Relaxed structures from a DFT study of gaseous InCl(PH3); name: chloro(phosphine)indium

They can include metastable forms and fragments. An ion may have rearranged or come apart. Learned potentials proposed many of the starting structures.

The neutral form of InCl(PH3) (1 Cl, 3 H, 1 In and 1 P atoms, singlet), relaxed in ωB97X-D3(BJ):
6
pbc="F F F"
In 0.131 1.988 1.781
Cl -1.134 2.242 -0.292
P 0.349 -0.745 0.054
H -0.974 -1.07 -0.304
H 0.863 -2.062 -0.005
H 0.764 -0.353 -1.234

The cation of InCl(PH3) (1 Cl, 3 H, 1 In and 1 P atoms, charge +1, doublet), relaxed in ωB97X-D3(BJ):
6
pbc="F F F"
In 0.109 1.512 1.356
Cl -1.206 2.847 0.041
P 0.263 -0.73 -0.092
H -0.99 -1.289 -0.384
H 0.99 -1.805 0.437
H 0.834 -0.535 -1.358

The anion of InCl(PH3) (1 Cl, 3 H, 1 In and 1 P atoms, charge -1, doublet), relaxed in ωB97X-D3(BJ):
6
pbc="F F F"
In 0.268 1.876 1.947
Cl -1.097 2.159 -0.279
P 0.32 -0.704 0.037
H -1.007 -1.019 -0.324
H 0.807 -2.035 -0.13
H 0.709 -0.278 -1.251
